Relaxed structures from a DFT study of Ta on Hf's site next to interstitial O in HfZrO4 (Pc); polar orthorhombic phase, Hf and Zr in alternate (001) planes, at a 3-fold site of O

They can include metastable forms, forms that only their symmetry keeps from distorting, and reference structures, such as a clean host or a free molecule. Many lattices were held, and may come from another functional. Learned potentials proposed many of the starting structures, and made any amorphous part.

A supercell with the defect (15 Hf, 65 O, 1 Ta and 16 Zr atoms, charge +1), relaxed in r2SCAN:
97
Lattice="10.5309 0 -0.0159 -0.0154 5.0511 10.1562 5.2654 -10.1022 -0.008" pbc="T T T"
Hf 10.718 -8.923 0
Hf 8.078 -6.243 -0.007
Hf 10.725 -3.876 -0.001
Hf 2.784 -1.154 0.013
Hf 8.093 -1.187 0.012
O 11.951 -5.258 1.247
O 4.047 -4.852 1.239
O 9.323 0.175 1.247
O 6.668 -5.273 1.254
O 9.316 -4.861 1.256
O 1.397 -0.187 1.265
O 6.681 -0.215 1.257
O 4.028 0.205 1.252
O 11.22 -7.958 1.789
O 5.936 -7.944 1.821
O 8.579 -7.215 1.799
O 13.858 -7.225 1.759
O 11.202 -2.908 1.822
O 5.926 -2.951 1.857
O 8.582 -2.154 1.858
O 3.262 -2.146 1.858
Zr 5.091 -6.227 2.533
Zr 10.375 -6.238 2.491
Zr 7.74 -3.888 2.523
Zr 12.999 -3.887 2.528
Zr 5.075 -1.24 2.461
Zr 10.369 -1.194 2.544
Zr 2.447 1.2 2.52
Zr 7.762 1.176 2.486
O 11.736 -5.28 3.819
O 6.481 -5.25 3.817
O 3.829 -4.889 3.818
O 9.123 -4.931 3.812
O 1.233 -0.191 3.822
O 6.442 -0.219 3.78
O 3.88 0.183 3.788
O 9.102 0.174 3.813
O 9.779 -7.397 4.262
O 4.531 -2.191 4.345
O 7.118 2.13 4.276
O 7.168 -7.908 4.37
O 15.022 -7.262 4.354
O 7.186 -2.87 4.373
O 12.432 -2.874 4.359
O 9.806 -2.193 4.389
Ta 5.396 1.079 4.87
Hf 13.282 -6.256 5.072
Hf 8.046 -6.22 5.092
Hf 5.425 -3.879 5.053
Hf 10.703 -3.893 5.071
Hf 2.794 -1.194 5.056
Hf 8.079 -1.185 5.083
Hf 10.702 1.173 5.061
O 4.143 0.275 6.244
O 6.665 -5.226 6.325
O 11.96 -5.173 6.345
O 14.574 -4.862 6.313
O 9.281 -4.819 6.321
O 11.991 -0.165 6.323
O 6.679 -0.002 6.258
O 9.354 0.178 6.343
O 5.785 2.492 6.29
O 11.208 -2.877 6.884
O 5.949 -2.839 6.856
O 3.321 -2.105 6.883
O 8.546 -2.106 6.924
O 0.657 2.173 6.896
O 8.513 2.885 6.901
O 3.283 2.941 6.96
Zr 15.621 -6.216 7.594
Zr 7.709 -3.84 7.598
Zr 13.022 -3.841 7.604
Zr 10.409 -1.19 7.618
Zr 5.126 -1.134 7.589
Zr 2.459 1.219 7.621
Zr 10.312 -6.126 7.699
Zr 7.863 1.144 7.687
O 5.933 2.071 7.663
O 6.474 -5.233 8.875
O 11.775 -5.24 8.901
O 14.387 -4.858 8.877
O 9.107 -4.832 8.881
O 6.548 -0.249 8.872
O 11.777 -0.178 8.883
O 3.88 0.217 8.851
O 9.176 0.171 8.914
O 12.435 -2.85 9.426
O 4.543 -2.173 9.403
O 9.809 -2.192 9.442
O 9.807 2.854 9.42
O 7.17 -2.889 9.458
O 1.909 2.189 9.46
O 7.274 2.083 9.639
O 4.551 2.947 9.617
Hf 5.416 -3.872 10.141
Hf 13.348 -1.157 10.11
Hf 5.454 1.169 10.136

A supercell with the defect (15 Hf, 65 O, 1 Ta and 16 Zr atoms, charge +1), relaxed in HSE06:
97
Lattice="10.5309 0 -0.0159 -0.0154 5.0511 10.1562 5.2654 -10.1022 -0.008" pbc="T T T"
Hf 5.431 -8.918 -0.004
Hf 10.717 -8.919 0.009
Hf 8.076 -6.247 0.002
Hf 10.721 -3.871 0.01
Hf 2.785 -1.161 0.026
Hf 8.091 -1.193 0.022
O 4.059 -4.865 1.245
O 6.682 -5.261 1.263
O 11.961 -5.247 1.255
O 9.327 -4.873 1.266
O 1.412 -0.172 1.274
O 6.695 -0.203 1.263
O 4.044 0.189 1.26
O 9.335 0.165 1.256
O 13.871 -7.24 1.746
O 5.951 -7.926 1.81
O 11.234 -7.94 1.773
O 8.594 -7.233 1.784
O 5.942 -2.933 1.839
O 11.215 -2.889 1.809
O 3.279 -2.165 1.845
O 8.596 -2.173 1.843
Zr 5.088 -6.229 2.542
Zr 10.372 -6.243 2.501
Zr 7.738 -3.888 2.535
Zr 12.994 -3.886 2.536
Zr 5.075 -1.245 2.473
Zr 2.447 1.206 2.532
Zr 7.761 1.179 2.494
Zr 10.364 -1.196 2.555
O 11.721 -5.268 3.821
O 6.463 -5.234 3.82
O 3.813 -4.9 3.818
O 9.105 -4.949 3.816
O 1.218 -0.178 3.827
O 6.421 -0.201 3.781
O 3.867 0.175 3.795
O 9.086 0.16 3.818
O 9.775 -7.415 4.245
O 12.375 -7.963 4.254
O 15.014 -7.273 4.336
O 12.424 -2.862 4.343
O 4.522 -2.202 4.33
O 7.157 -7.893 4.355
O 7.176 -2.856 4.356
O 9.797 -2.206 4.373
Ta 5.39 1.081 4.874
Hf 13.28 -6.261 5.078
Hf 8.039 -6.222 5.105
Hf 5.424 -3.871 5.064
Hf 10.705 -3.888 5.083
Hf 2.792 -1.198 5.067
Hf 8.082 -1.192 5.096
Hf 10.702 1.18 5.073
O 4.164 0.261 6.245
O 6.676 -5.212 6.333
O 11.974 -5.161 6.348
O 14.585 -4.872 6.321
O 9.291 -4.827 6.33
O 12.008 -0.149 6.332
O 6.696 0.011 6.259
O 5.784 2.501 6.286
O 9.37 0.167 6.356
O 5.965 -2.819 6.844
O 11.224 -2.857 6.869
O 3.335 -2.121 6.87
O 8.563 -2.124 6.913
O 0.667 2.193 6.885
O 3.287 2.928 6.947
O 8.524 2.868 6.886
Zr 15.616 -6.215 7.605
Zr 7.708 -3.837 7.611
Zr 13.019 -3.838 7.613
Zr 10.409 -1.195 7.634
Zr 5.125 -1.136 7.6
Zr 2.453 1.225 7.635
O 5.946 2.088 7.627
Zr 10.303 -6.131 7.707
Zr 7.863 1.144 7.695
O 3.869 0.207 8.85
O 6.458 -5.221 8.88
O 11.756 -5.225 8.902
O 14.371 -4.868 8.882
O 9.09 -4.847 8.885
O 6.536 -0.236 8.875
O 11.764 -0.165 8.889
O 9.163 0.16 8.921
O 7.16 -2.877 9.443
O 12.426 -2.836 9.408
O 4.534 -2.183 9.389
O 9.799 -2.205 9.427
O 1.897 2.2 9.448
O 9.797 2.843 9.404
O 7.264 2.095 9.619
O 4.538 2.932 9.59
Hf 13.347 -1.161 10.119
Hf 5.456 1.175 10.145

A supercell with the defect (15 Hf, 65 O, 1 Ta and 16 Zr atoms, charge +1), relaxed in PBEsol:
97
Lattice="10.5309 0 -0.0159 -0.0154 5.0511 10.1562 5.2654 -10.1022 -0.008" pbc="T T T"
Hf 10.718 -8.923 0.001
Hf 8.079 -6.246 -0.006
Hf 10.725 -3.877 0
Hf 2.785 -1.155 0.011
Hf 8.093 -1.186 0.011
O 4.047 -4.854 1.247
O 6.668 -5.273 1.261
O 11.951 -5.259 1.255
O 9.316 -4.863 1.265
O 1.396 -0.188 1.272
O 6.681 -0.215 1.265
O 4.027 0.202 1.26
O 9.323 0.172 1.253
O 11.223 -7.955 1.79
O 5.941 -7.94 1.816
O 8.585 -7.221 1.798
O 13.862 -7.231 1.754
O 5.932 -2.946 1.849
O 11.207 -2.904 1.819
O 3.267 -2.153 1.851
O 8.587 -2.161 1.851
Zr 5.086 -6.227 2.532
Zr 10.373 -6.237 2.493
Zr 7.737 -3.89 2.523
Zr 12.997 -3.888 2.527
Zr 5.071 -1.239 2.461
Zr 10.366 -1.194 2.542
Zr 2.442 1.197 2.519
Zr 7.758 1.173 2.487
O 6.478 -5.252 3.82
O 11.734 -5.281 3.822
O 3.827 -4.889 3.821
O 9.12 -4.933 3.815
O 1.23 -0.193 3.825
O 6.444 -0.226 3.784
O 3.878 0.184 3.79
O 9.101 0.173 3.817
O 9.781 -7.392 4.265
O 15.022 -7.262 4.343
O 4.53 -2.19 4.337
O 7.12 2.125 4.273
O 7.169 -7.911 4.363
O 7.186 -2.874 4.366
O 12.433 -2.876 4.354
O 9.805 -2.192 4.382
Ta 5.398 1.079 4.87
Hf 13.282 -6.258 5.071
Hf 8.044 -6.221 5.093
Hf 5.425 -3.879 5.051
Hf 10.703 -3.893 5.07
Hf 2.796 -1.194 5.057
Hf 8.079 -1.187 5.083
Hf 10.703 1.172 5.059
O 6.662 -5.225 6.332
O 14.572 -4.863 6.32
O 9.275 -4.814 6.327
O 11.99 -0.165 6.331
O 6.678 0.007 6.266
O 4.142 0.273 6.251
O 5.772 2.499 6.286
O 11.958 -5.176 6.354
O 9.357 0.176 6.35
O 5.954 -2.831 6.849
O 11.212 -2.874 6.879
O 3.324 -2.11 6.881
O 8.55 -2.109 6.922
O 0.662 2.178 6.89
O 8.524 2.877 6.891
O 3.282 2.941 6.961
Zr 15.618 -6.216 7.592
Zr 7.705 -3.841 7.597
Zr 13.018 -3.842 7.603
Zr 10.407 -1.19 7.618
Zr 5.123 -1.131 7.588
Zr 2.455 1.219 7.62
Zr 10.305 -6.119 7.698
Zr 7.868 1.141 7.688
O 5.965 2.1 7.659
O 6.471 -5.233 8.878
O 11.773 -5.238 8.906
O 14.384 -4.859 8.88
O 9.102 -4.829 8.886
O 6.545 -0.248 8.875
O 11.774 -0.178 8.886
O 3.878 0.218 8.853
O 9.175 0.167 8.921
O 12.435 -2.851 9.42
O 4.543 -2.171 9.395
O 9.809 -2.192 9.437
O 9.805 2.852 9.41
O 7.169 -2.891 9.452
O 1.907 2.187 9.454
O 7.273 2.08 9.629
O 4.549 2.946 9.605
Hf 5.415 -3.872 10.139
Hf 13.349 -1.157 10.108
Hf 5.455 1.168 10.133

A supercell with the defect (15 Hf, 65 O, 1 Ta and 16 Zr atoms, charge +1), relaxed in RPBE:
97
Lattice="10.5309 0 -0.0159 -0.0154 5.0511 10.1562 5.2654 -10.1022 -0.008" pbc="T T T"
Hf 10.718 -8.925 -0.009
Hf 10.727 -3.876 -0.01
Hf 2.783 -1.153 0.002
Hf 8.092 -1.187 0
O 6.651 -5.289 1.248
O 11.938 -5.272 1.242
O 4.031 -4.84 1.238
O 4.01 0.219 1.249
O 9.308 0.184 1.241
O 9.301 -4.849 1.25
O 1.38 -0.202 1.26
O 6.665 -0.229 1.254
O 5.922 -7.958 1.84
O 11.207 -7.971 1.809
O 8.567 -7.204 1.815
O 13.847 -7.215 1.777
O 11.189 -2.922 1.844
O 5.915 -2.969 1.882
O 3.248 -2.137 1.878
O 8.567 -2.144 1.88
Zr 5.071 -1.239 2.448
Zr 5.087 -6.224 2.523
Zr 10.37 -6.235 2.478
Zr 7.738 -3.895 2.512
Zr 12.995 -3.893 2.518
Zr 10.364 -1.191 2.532
Zr 2.442 1.195 2.507
Zr 7.758 1.171 2.474
O 6.495 -5.271 3.807
O 11.745 -5.298 3.809
O 3.84 -4.874 3.809
O 9.136 -4.917 3.803
O 1.242 -0.207 3.81
O 6.458 -0.242 3.771
O 3.888 0.193 3.771
O 9.113 0.19 3.802
O 9.791 -7.379 4.267
O 7.137 2.11 4.288
O 15.04 -7.241 4.369
O 7.207 -2.898 4.389
O 12.453 -2.898 4.376
O 4.552 -2.17 4.36
O 9.826 -2.17 4.404
O 1.922 2.17 4.393
Ta 5.401 1.078 4.857
Hf 5.427 -3.882 5.041
Hf 2.796 -1.193 5.046
Hf 10.702 1.17 5.048
Hf 13.284 -6.254 5.066
Hf 8.05 -6.223 5.083
Hf 10.702 -3.894 5.06
Hf 8.077 -1.185 5.072
O 4.122 0.291 6.24
O 6.65 -5.24 6.321
O 11.946 -5.182 6.346
O 14.56 -4.851 6.309
O 9.267 -4.808 6.317
O 11.973 -0.179 6.318
O 6.659 -0.015 6.258
O 9.337 0.19 6.334
O 5.778 2.492 6.292
O 11.195 -2.889 6.905
O 5.936 -2.849 6.872
O 3.309 -2.091 6.902
O 8.533 -2.092 6.943
O 11.178 2.16 6.899
O 8.506 2.895 6.924
O 3.273 2.955 6.985
Zr 15.619 -6.214 7.582
Zr 7.705 -3.843 7.585
Zr 13.02 -3.84 7.593
Zr 10.406 -1.184 7.603
Zr 5.123 -1.127 7.574
Zr 2.458 1.214 7.606
Zr 10.313 -6.117 7.693
Zr 7.858 1.139 7.674
O 5.924 2.067 7.678
O 3.888 0.232 8.842
O 11.79 -5.254 8.893
O 6.485 -5.246 8.864
O 9.117 -4.813 8.873
O 14.397 -4.843 8.865
O 6.554 -0.263 8.861
O 11.786 -0.192 8.871
O 9.185 0.186 8.9
O 12.455 -2.873 9.443
O 4.561 -2.152 9.414
O 9.829 2.879 9.438
O 7.188 -2.91 9.471
O 9.83 -2.168 9.456
O 1.932 2.165 9.475
O 4.576 2.972 9.644
O 7.293 2.06 9.653
Hf 5.415 -3.873 10.129
Hf 8.064 -1.192 10.138
Hf 13.348 -1.157 10.099
Hf 5.451 1.166 10.131

A supercell with the defect (23 Hf, 97 O, 1 Ta and 24 Zr atoms, charge +1), relaxed in r2SCAN:
145
Lattice="-5.2731 -10.1022 5.0861 -5.25 5.0511 -10.1482 5.2808 -5.0511 -10.1641" pbc="T T T"
Zr -0.131 -1.181 -17.773
O -1.321 -4.892 -16.461
O -1.362 0.185 -16.484
O -0.689 -2.204 -15.953
O -3.218 -2.959 -15.726
Hf -2.433 -6.251 -15.224
Hf 0.22 -3.878 -15.223
Hf -2.414 -1.175 -15.191
O -3.832 -5.263 -13.962
O -1.18 -4.861 -13.963
O -1.169 0.179 -13.964
O -3.815 -0.189 -13.94
O -4.568 -7.95 -13.404
O -1.925 -7.217 -13.42
O 0.725 -2.879 -13.419
O -1.915 -2.15 -13.355
O -4.58 -2.923 -13.345
Zr -2.792 -8.907 -12.716
Zr -5.404 -6.225 -12.694
Zr -0.12 -6.231 -12.724
Zr -2.765 -3.881 -12.691
Zr 2.511 -3.844 -12.687
Zr -0.125 -1.185 -12.679
Zr -2.769 1.183 -12.674
O -4.004 -10.3 -11.42
O -1.361 -9.915 -11.444
O -4.007 -5.261 -11.409
O 1.232 -5.264 -11.396
O -1.378 -4.928 -11.407
O 3.847 -4.879 -11.405
O -4.027 -0.197 -11.399
O -1.384 0.189 -11.408
O -0.722 -7.396 -10.959
O -3.326 -7.923 -10.852
O -5.97 -7.241 -10.858
O 1.929 -2.854 -10.875
O -3.355 2.191 -10.856
O -3.32 -2.886 -10.839
O -5.967 -2.18 -10.822
O -0.694 -2.192 -10.847
Ta 0.155 -9.02 -10.353
Hf -2.445 -11.291 -10.166
Hf -5.069 -8.932 -10.153
Hf -5.07 -3.891 -10.167
Hf -2.439 -1.181 -10.154
Hf -5.081 1.168 -10.151
Hf 2.77 -6.251 -10.145
Hf -2.454 -6.227 -10.135
Hf 0.202 -3.877 -10.139
O -1.101 -9.831 -8.983
O -3.792 -10.273 -8.895
O 0.546 -7.608 -8.937
O -3.842 -5.254 -8.901
O 1.452 -5.176 -8.865
O 4.062 -4.891 -8.9
O -6.469 -4.849 -8.889
O -1.222 -4.835 -8.9
O -3.824 -0.198 -8.884
O -6.435 0.174 -8.864
O -1.199 0.192 -8.892
O -1.922 -12.212 -8.339
O -4.576 -7.941 -8.326
O -7.206 -7.211 -8.322
O -1.955 -7.171 -8.268
O 3.271 -7.229 -8.328
O -4.579 -2.908 -8.336
O 0.694 -2.88 -8.316
O -7.225 -2.125 -8.302
O -1.943 -2.148 -8.317
O -4.585 2.154 -8.326
Zr -0.118 -11.242 -7.629
Zr -2.785 -8.889 -7.608
O 0.691 -8.03 -7.564
Zr -5.42 -6.232 -7.609
Zr -8.049 -3.861 -7.599
Zr -2.795 -3.856 -7.625
Zr 2.507 -3.851 -7.603
Zr -5.379 -1.204 -7.602
Zr -0.141 -1.176 -7.614
Zr -2.78 1.166 -7.618
Zr 2.619 -8.958 -7.533
Zr -0.197 -6.125 -7.516
O -1.37 -9.893 -6.371
O -4.014 -10.287 -6.337
O 1.3 -10.348 -6.345
O -9.318 -5.237 -6.327
O -4.027 -5.241 -6.34
O 1.261 -5.245 -6.297
O -6.672 -4.872 -6.341
O -1.397 -4.829 -6.325
O -4.011 -0.19 -6.324
O -1.388 0.202 -6.331
O -0.707 -12.29 -5.822
O -3.34 -7.918 -5.772
O -5.981 -7.24 -5.765
O -8.609 -2.894 -5.75
O -3.348 -2.853 -5.794
O 1.926 -2.854 -5.772
O -5.982 -2.21 -5.788
O -0.701 -2.174 -5.766
O -3.336 2.188 -5.778
O -0.697 -7.168 -5.628
Hf 0.158 -13.987 -5.079
Hf -2.435 -11.261 -5.095
Hf -5.086 -8.945 -5.081
Hf 0.213 -8.921 -5.076
Hf -7.731 -6.218 -5.082
Hf -2.46 -6.227 -5.052
Hf -5.086 -3.889 -5.085
Hf -2.44 -1.168 -5.082
Hf 0.2 -3.856 -5.047
O -3.834 -10.302 -3.818
O -1.205 -9.904 -3.836
O -3.856 -5.253 -3.812
O -9.115 -5.245 -3.809
O -6.488 -4.867 -3.823
O -1.207 -4.849 -3.806
O -3.824 -0.183 -3.797
O -1.201 0.217 -3.8
O -1.928 -12.267 -3.285
O -4.581 -7.967 -3.264
O -7.229 -7.217 -3.257
O -4.571 -2.892 -3.291
O -1.943 -2.157 -3.271
O -1.977 -7.19 -3.206
O 0.687 -2.882 -3.24
Zr -5.445 -6.286 -2.593
Zr -2.771 -3.868 -2.58
Zr -2.782 -8.927 -2.539
Zr -0.161 -6.244 -2.533
Zr -0.173 -1.176 -2.528
O -4.026 -10.283 -1.252
O -1.392 -9.912 -1.268
O -4.08 -5.259 -1.284
O -1.43 -4.87 -1.247
O -3.414 -2.912 -0.793
O -3.351 -7.9 -0.706
O -5.987 -7.234 -0.721
O -0.772 -2.208 -0.699
Hf -2.453 -11.263 0.011
Hf -5.083 -8.922 0.001
Hf -2.445 -6.23 0.019
O -3.847 -5.049 1.198
O -3.852 -10.273 1.273
O -4.562 -7.876 1.794
